Relaxed structures: HfRe on amorphous HfO2

The learned potential PET-MAD made the oxide and the electrode by melting and quenching. DFT then relaxed the atoms toward forces of 0.1 eV/Å.

A periodic stack of oxide and electrode (Hf75O84Re32), relaxed in r2SCAN:
191
Lattice="10.5 0 0 0 10.5 0 0 0 26.4449" pbc="T T T"
O 6.168 5.308 0.009
O 6.625 1.215 0.157
Hf 2.721 2.089 0.249
O 4.055 3.722 0.367
O 9.929 5.782 0.376
O 3.85 6.309 0.35
Hf 5.232 10.298 0.724
Hf 6.05 3.082 0.795
O 8.048 3.875 0.798
O 0.896 8.75 0.925
O 1.565 3.79 0.983
O 6.392 8.548 0.999
O 8.939 8.566 1.033
O 3.587 9.091 1.063
Hf 9.994 3.821 1.419
Hf 5.572 6.704 1.395
O 1.6 1.042 1.519
O 4.434 1.611 1.541
O 1.769 6.488 1.511
Hf 10.266 10.374 1.497
Hf 2.994 4.922 1.974
Hf 10.425 7.117 2.067
O 5.13 4.853 2.372
O 8.373 0.143 2.481
O 10.039 2.184 2.653
O 6.645 2.547 2.75
O 7.124 6.577 2.699
Hf 7.467 8.832 2.766
O 5.6 10.219 2.752
O 10.138 5.205 2.901
O 4.477 7.448 3.034
Hf 3.11 9.008 3.089
O 3.078 2.9 3.322
O 0.487 10.285 3.394
O 9.298 8.21 3.486
Hf 4.891 1.643 3.625
O 1.456 8.021 3.594
Hf 1.45 1.611 3.669
Hf 6.626 4.569 3.829
O 3.217 0.373 3.94
Hf 8.247 1.63 3.884
O 2.413 5.367 3.878
O 8.4 3.654 4.332
O 5.164 3.521 4.705
O 6.739 8.762 4.732
O 6.536 1.13 4.92
O 0.981 3.185 4.902
Hf 5.223 7.422 5.006
Hf 10.369 9.157 4.964
Hf 10.136 4.814 5.116
O 3.546 8.579 5.095
O 8.867 0.104 5.212
O 0.03 6.756 5.213
Hf 3.145 3.989 5.297
O 6.574 5.905 5.285
Hf 2.054 6.871 5.397
O 1.112 0.704 5.561
O 3.994 5.916 5.726
O 3.39 2.072 6.219
Hf 7.026 10.137 6.234
O 1.339 8.718 6.337
Hf 2.928 10.442 6.391
O 8.75 5.174 6.51
O 5.054 10.266 6.785
Hf 0.823 2.296 6.965
O 8.337 8.505 6.965
Hf 7.481 6.625 7.068
O 5.573 7.644 7.076
Re 1.653 4.929 7.862
Hf 4.253 6.066 7.868
Hf 3.605 2.75 8.298
Hf 9.373 4.395 8.281
Hf 1.803 7.939 8.266
Hf 4.615 9.187 8.556
Hf 8.723 8.626 9.012
Re 1.86 0.767 9.063
Hf 9.429 1.295 9.49
Re 5.469 4.384 9.726
Re 7.591 6.049 9.694
Re 0.93 3.16 9.756
Re 2.95 5.25 10.078
Re 0.551 9.465 10.12
Hf 0.241 6.471 10.416
Hf 6.264 1.93 10.698
Re 3.204 7.881 10.666
Hf 6.241 9.394 11.106
Hf 3.382 0.192 11.162
Hf 8.627 4.08 11.375
Hf 5.411 6.261 11.566
Re 9.21 9.78 11.623
Re 8.413 7.315 11.724
Re 1.044 4.235 12.044
Hf 3.714 3.295 12.125
Hf 0.476 1.576 12.23
Re 2.447 6.296 12.535
Hf 1.211 8.949 12.837
Re 6.345 3.477 13.06
Re 5.248 0.826 13.198
Hf 7.993 0.905 13.235
Re 10.128 5.961 13.249
Re 6.668 8.226 13.436
Hf 4.029 8.686 13.509
Re 7.542 5.787 13.633
Re 2.683 0.904 13.902
Re 1.713 3.655 14.355
Hf 9.216 8.485 14.357
Hf 9.238 3.389 14.481
Hf 4.413 5.662 14.466
Re 4.231 2.967 14.882
Re 0.35 1.082 15.058
Hf 1.536 6.728 15.099
Re 6.611 1.935 15.378
Re 6.524 9.678 15.55
Re 6.604 4.476 15.66
Re 1.839 9.515 15.676
Re 4.342 0.436 15.823
Re 6.528 7.182 15.872
Re 8.63 0.606 16.199
Hf 9.008 6.053 16.191
Re 2.324 2.025 16.502
Hf 4.028 8.134 16.668
Re 10.15 9.197 16.81
Re 2.929 4.861 16.867
Hf 0.511 3.96 16.957
Re 4.991 2.694 17.35
Hf 7.734 3.134 17.818
Hf 5.481 5.392 17.9
Hf 1.088 7.187 17.946
Hf 6.118 0.32 18.037
Hf 1.877 0.094 18.243
Hf 9.308 0.2 18.989
Hf 3.071 3.196 19.09
O 7.18 4.645 19.34
Hf 8.663 6.165 19.376
O 7.403 7.625 19.611
O 0.144 6.887 19.712
O 5.304 9.981 19.775
O 2.612 1.004 20.02
O 9.416 1.873 20.318
O 1.586 3.636 20.678
Hf 0.851 1.674 20.943
Hf 5.777 4.157 20.938
Hf 6.748 8.95 20.895
O 8.703 9.856 20.856
O 4.169 2.825 21.01
O 9.461 5.237 21.14
Hf 4.351 0.697 21.156
Hf 0.993 5.832 21.218
O 7.171 2.997 21.781
O 6.837 5.684 21.768
O 2.946 5.981 21.81
O 6.432 0.328 21.932
Hf 8.263 1.256 21.904
O 5.267 8.022 22.06
O 3.22 9.728 22.14
O 0.938 7.659 22.26
O 10.36 0.406 22.543
Hf 2.857 3.713 22.53
O 7.941 8.119 22.515
Hf 9.859 8.889 22.491
O 2.099 1.804 22.614
Hf 8.448 4.465 22.659
Hf 3.314 7.727 22.844
O 4.735 4.315 22.925
O 1.019 4.644 22.947
O 9.423 2.733 23.021
O 4.515 1.247 23.196
Hf 6.495 6.94 23.358
Hf 2.874 0.317 23.943
O 8.046 0.858 24.008
O 7.015 5.056 24.115
O 9.45 5.346 24.222
O 4.608 6.705 24.168
O 9.662 9.057 24.41
Hf 6.084 1.132 24.477
Hf 10.02 1.491 24.615
O 2.748 3.827 24.648
O 2.829 8.866 24.571
Hf 0.827 4.839 24.91
Hf 4.681 4.739 24.966
O 1.712 6.544 24.973
O 5.85 3.035 25.131
O 1.479 1.159 25.168
O 7.576 7.341 25.197
O 6.173 9.718 25.167
O 4.019 0.792 25.623
O 10.214 3.174 25.718
Hf 8.145 9.245 25.685
Hf 8.145 5.497 25.797
O 9.378 0.483 26.248
Hf 2.399 7.766 26.369

A periodic stack of oxide and electrode (Hf75O84Re32), relaxed in r2SCAN:
191
Lattice="10.5 0 0 0 10.5 0 0 0 26.0278" pbc="T T T"
Hf 1.011 0.211 0.291
O 0.288 8.894 0.311
O 9.322 0.713 0.365
Hf 4.311 5.813 0.438
Hf 7.195 3.489 0.464
O 7.349 5.44 0.578
O 9.114 7.239 0.698
O 7.21 9.133 0.721
O 5.66 1.444 1.07
Hf 3.899 2.799 1.115
O 2.798 7.079 1.051
Hf 0.717 7.119 1.242
O 10.278 3.165 1.482
O 2.123 3.666 1.714
O 5.368 7.201 1.67
Hf 7.401 7.28 1.742
O 2.368 9.855 1.689
Hf 3.995 8.746 1.915
O 4.594 4.567 2.046
O 0.55 0.681 2.345
Hf 9.277 1.556 2.27
O 7.572 2.869 2.344
O 10.447 5.776 2.572
O 4.126 2.212 3.017
O 4.974 10.094 3.043
O 7.851 0.373 3.121
O 0.553 8.105 3.089
Hf 6.035 1.421 3.159
Hf 0.718 3.988 3.26
O 8.363 8.17 3.27
O 7.518 5.746 3.587
Hf 1.298 9.858 3.62
O 9.76 2.606 3.942
O 2.329 5.402 3.89
O 3.139 8.455 3.866
Hf 3.921 4.098 3.993
Hf 9.856 6.846 4.298
O 2.111 3.01 4.42
O 6.086 3.142 4.398
Hf 8.155 3.797 4.552
Hf 7.844 9.575 4.708
O 9.838 4.907 4.84
O 4.686 5.887 4.805
O 6.089 8.476 4.916
O 10.018 10.238 4.925
O 2.526 0.209 4.973
O 6.179 0.544 5.073
Hf 6.553 6.522 5.137
Hf 2.818 6.851 5.22
Hf 4.446 9.77 5.15
O 0.856 7.132 5.651
O 8.443 7.551 5.702
Hf 2.564 1.954 6.046
O 8.096 2.27 5.98
O 4.097 3.432 6.049
O 7.169 4.846 6.155
Hf 5.922 2.349 6.432
O 3.803 8.318 6.404
O 4.33 0.878 6.64
Hf 9.64 1.053 6.552
O 0.727 2.212 6.773
O 8.063 9.998 6.766
Re 1.229 6.25 7.687
Hf 8.926 8.15 7.661
Hf 3.644 4.352 8.043
Hf 6.672 5.27 8.144
Hf 3.352 7.634 8.305
Hf 7.365 0.248 8.648
Hf 4.184 0.969 8.792
Hf 1.244 2.452 8.904
Hf 9.627 5.168 9.11
Re 5.996 2.976 9.191
Re 10.252 0.109 9.298
Hf 0.551 7.908 9.671
Re 7.677 7.133 9.768
Re 8.901 2.14 9.918
Re 2.397 9.756 9.966
Re 4.858 5.701 10.272
Hf 5.525 8.96 10.327
Hf 1.981 5.427 10.437
Re 3.412 3.012 10.593
Re 7.598 4.313 10.875
Re 6.323 1.194 11.008
Re 3.398 7.726 11.219
Hf 8.578 9.348 11.174
Hf 10.31 3.803 11.712
Hf 0.589 0.834 11.783
Re 9.311 6.451 11.764
Hf 3.759 0.486 12.105
Hf 6.37 6.767 12.241
Hf 5.49 3.459 12.435
Re 8.32 1.885 12.497
Hf 1.003 8.278 12.705
Re 2.282 3.055 12.784
Re 6.603 10.17 13.082
Hf 3.437 5.677 13.399
Re 4.13 8.513 13.463
Re 8.54 7.798 13.728
Hf 8.101 4.567 13.802
Re 9.387 10.385 13.882
Hf 0.34 5.695 14.245
Hf 0.093 2.555 14.443
Hf 1.948 10.435 14.585
Re 3.85 2.782 14.65
Re 4.923 0.495 14.802
Re 5.765 7.323 14.932
Hf 7.237 1.991 15.107
Re 2.335 7.52 15.247
Re 5.579 4.727 15.311
Re 10.359 8.391 15.535
Hf 7.515 9.506 15.811
Re 2.226 4.315 15.964
Re 10.305 0.361 16.233
Re 9.45 4.185 16.292
Hf 8.145 6.526 16.326
Re 4.382 9.011 16.311
Re 2.98 1.269 16.618
Re 7.086 3.768 17.023
Hf 3.988 6.266 16.957
Re 5.731 0.823 17.343
Hf 0.649 6.297 17.269
Hf 1.995 9.432 17.548
Hf 0.762 2.631 17.592
Hf 4.395 3.168 17.76
Re 9.375 8.863 17.949
Hf 8.376 1.075 18.064
Hf 6.247 8.852 18.458
O 4.035 5.259 18.829
O 1.451 6.482 19.247
Hf 2.196 4.624 19.493
O 2.45 9.551 19.678
O 1.04 2.809 19.756
O 3.667 2.951 19.755
O 5.106 7.578 19.831
O 9.255 7.68 19.839
Hf 2.573 1.286 19.983
Hf 0.78 8.316 20.027
O 8.13 1.101 20.123
Hf 6.043 1.43 20.148
O 6.332 3.651 20.249
Hf 5.355 5.531 20.343
O 6.338 9.766 20.468
Hf 8.486 9.568 20.669
O 4.255 0.632 20.98
O 9.511 4.492 21
Hf 4.37 9.095 21.042
O 7.12 5.883 21.207
O 1.935 4.672 21.495
Hf 9.2 6.527 21.515
O 10.42 9.585 21.473
Hf 7.685 3.827 21.849
O 0.58 7.16 21.777
Hf 0.451 3.276 21.887
O 1.72 1.588 22.006
O 4.359 5.75 21.993
O 7.976 8.055 22.13
O 6.525 2.086 22.213
O 2.791 9.028 22.339
O 9.197 2.494 22.68
O 5.244 8.405 22.79
O 8.557 5.462 23.185
Hf 6.489 6.734 23.156
Hf 0.769 8.688 23.209
O 6.344 4.497 23.314
O 3.586 3.146 23.409
Hf 2.771 5.165 23.364
O 0.996 4.114 23.705
Hf 5.51 2.728 23.787
Hf 2.632 1.348 23.855
O 2.239 7.096 23.948
O 10.051 10.127 24.095
O 4.628 0.818 24.21
O 9.956 7.508 24.201
Hf 3.725 8.416 24.165
Hf 9.014 1.423 24.4
O 7.598 10.242 24.369
O 4.77 6.592 24.626
O 2.146 9.917 24.585
O 0.596 1.814 24.823
O 7.471 7.302 24.759
O 7.046 1.994 25.025
Hf 8.98 5.776 25.13
O 8.911 3.653 25.341
Hf 8.838 8.876 25.311
O 2.871 4.678 25.494
Hf 6.085 0.032 25.661
O 5.267 3.732 25.775
O 2.638 1.77 25.943
Hf 1.006 3.667 25.898
O 4.536 9.214 25.932
O 0.358 5.567 25.952

A periodic stack of oxide and electrode (Hf75O84Re32), relaxed in r2SCAN:
191
Lattice="10.5 0 0 0 10.5 0 0 0 25.9594" pbc="T T T"
Hf 0.717 1.355 0.009
Hf 3.245 4.088 0.085
Hf 3.416 9.165 0.17
Hf 8.575 9.355 0.224
Hf 5.684 6.647 0.466
O 2.204 0.264 0.83
O 10.009 7.921 0.881
O 4.815 2.784 0.976
O 7.196 0.502 1.057
O 7.019 8.278 1.083
O 4.679 0.055 1.218
O 1.793 5.432 1.252
O 7.093 5.359 1.341
O 2.019 8.026 1.363
O 10.285 2.368 1.588
O 9.669 4.916 1.565
O 4.468 7.913 1.674
O 9.815 10.27 1.711
O 2.338 2.87 1.761
O 4.388 5.332 1.786
Hf 8.63 1.388 2.37
Hf 3.261 1.07 2.515
O 7.437 3.069 2.547
Hf 0.835 3.995 2.542
Hf 6.062 9.45 2.535
Hf 5.505 3.772 2.636
Hf 2.987 6.68 2.689
Hf 0.384 8.779 2.666
Hf 8.309 5.17 3.122
O 1.822 10.226 3.276
O 8.884 7.005 3.514
O 7.641 10.361 3.466
O 4.272 2.659 3.683
O 1.242 7.219 3.742
O 4.517 10.35 3.669
O 2.293 4.922 3.807
O 6.344 5.161 3.906
O 9.85 4.219 4.078
O 5.999 8.188 4.14
O 9.454 1.557 4.155
O 10.152 9.325 4.545
O 1.548 2.136 4.555
O 3.663 7.28 4.556
Hf 1.305 0.163 5.22
Hf 5.536 6.468 5.302
Hf 8.406 0.228 5.358
Hf 9.121 7.443 5.438
Hf 3.045 3.369 5.5
Hf 4.781 9.472 5.521
Hf 1.973 6.263 5.566
O 6.385 0.187 5.702
Hf 10.205 2.855 5.722
O 4.019 5.151 5.828
O 1.237 4.443 6.029
O 7.587 6.193 6.043
O 2.894 9.896 6.132
O 10.236 0.729 6.335
O 4.106 1.797 6.273
O 8.129 2.153 6.311
O 0.36 7.263 6.376
O 8.383 8.961 6.452
O 5.515 7.96 6.7
Hf 6.006 1.853 6.848
O 6.281 3.763 7.635
Re 1.579 3.385 7.991
Hf 3.2 0.816 8.07
Hf 7.505 5.401 8.073
Hf 6.973 8.844 8.122
Re 0.437 1.24 8.215
Hf 10.245 8.521 8.268
Hf 8.561 2.552 8.45
Re 5.736 0.561 9.192
Hf 5.206 3.37 9.503
Hf 0.019 5.494 9.583
Re 2.66 5.15 9.697
Re 1.901 7.651 9.658
Re 8.923 10.391 9.656
Re 8.26 7.196 9.846
Re 2.203 2.658 10.241
Hf 4.101 8.893 10.151
Re 1.41 10.252 10.193
Re 8.168 4.226 10.56
Re 10.259 2.143 10.686
Hf 5.758 6.157 10.889
Hf 7.356 1.59 10.996
Hf 7.02 9.162 11.328
Hf 10.166 8.257 11.412
Hf 4.253 1.04 11.665
Re 3.621 3.92 12.014
Re 0.744 4.277 11.951
Hf 2.71 6.61 12.034
Re 6.171 3.542 12.348
Re 2.224 9.311 12.39
Re 9.386 0.202 12.473
Hf 8.418 5.681 12.732
Re 8.982 2.807 12.816
Re 4.963 8.265 12.8
Hf 1.421 1.699 13.085
Hf 5.128 5.647 13.81
Hf 6.641 0.65 13.885
Hf 0.326 6.78 14.133
Hf 8.197 8.488 14.146
Re 2.331 4.65 14.23
Re 0.522 9.595 14.162
Hf 4.42 2.702 14.603
Hf 3.559 10.127 14.576
Re 10.308 3.984 14.693
Re 2.831 7.314 14.743
Hf 7.363 3.591 14.844
Hf 9.472 1.249 15.297
Re 8.692 6.122 15.749
Hf 5.399 7.991 15.863
Re 2.117 2.508 15.976
Re 1.228 0.087 16.331
Re 6.294 5.543 16.334
Re 6.847 1.467 16.404
Re 3.713 5.304 16.407
Hf 9.996 8.394 16.687
Re 7.399 9.52 16.677
Re 9.097 3.659 16.783
Hf 0.976 5.578 17.025
Hf 4.348 0.857 17.216
Hf 2.782 8.182 17.2
Re 3.236 3.371 18.084
Hf 5.964 3.582 18.123
Hf 8.767 0.427 18.25
Hf 0.618 2.606 18.256
Hf 7.521 6.952 18.347
O 0.783 7.392 18.482
Re 4.647 6.093 18.603
Hf 5.214 8.949 19.119
O 3.106 9.747 19.077
Hf 1.05 9.524 19.151
O 5.13 0.553 19.47
O 9.548 9.359 19.617
O 0.899 0.951 19.681
O 8.939 5.946 19.772
Hf 3.222 1.202 20.047
O 2.262 3.041 20.04
O 7.011 3.332 19.99
O 7.897 0.776 20.069
O 10.029 3.101 20.066
O 6.995 8.178 20.129
O 4.361 7.581 20.342
Hf 3.291 4.687 20.643
Hf 0.141 6.86 20.621
Hf 6.229 1.647 20.93
Hf 8.567 4.268 20.859
O 1.713 5.766 20.976
Hf 5.859 6.532 21.06
O 1.214 8.547 21.114
Hf 8.245 9.538 21.169
Hf 0.278 1.83 21.47
O 4.267 1.878 21.718
O 2.058 0.602 21.818
O 9.275 7.933 21.886
O 6.432 10.315 21.885
O 4.698 5.037 22.155
O 7.303 5.293 22.18
O 9.399 0.522 22.34
O 9.96 5.568 22.271
O 9.397 3.091 22.506
O 1.549 3.003 22.628
O 6.817 2.598 22.688
O 3.796 9.147 22.656
O 6.578 7.743 22.776
Hf 1.91 9.279 22.86
Hf 8.414 6.801 23.346
Hf 3.01 1.696 23.487
Hf 5.586 9.359 23.494
Hf 0.394 4.344 23.625
Hf 5.871 4.288 23.641
Hf 8.436 1.738 23.851
O 1.531 0.364 24.182
O 6.901 0.294 24.414
O 4.524 2.873 24.354
O 8.6 8.374 24.514
O 4.245 0.274 24.671
O 1.846 5.254 24.703
O 7.168 5.661 24.736
O 1.919 8.209 24.727
O 9.821 3.167 24.947
O 9.766 5.84 24.857
O 2.076 2.661 25.145
O 9.464 0.581 25.238
O 4.713 5.282 25.205
O 4.984 8.201 25.152
O 7.208 2.957 25.25
Hf 5.705 1.351 25.741
Hf 8.446 4.532 25.918
Hf 0.93 6.813 25.853
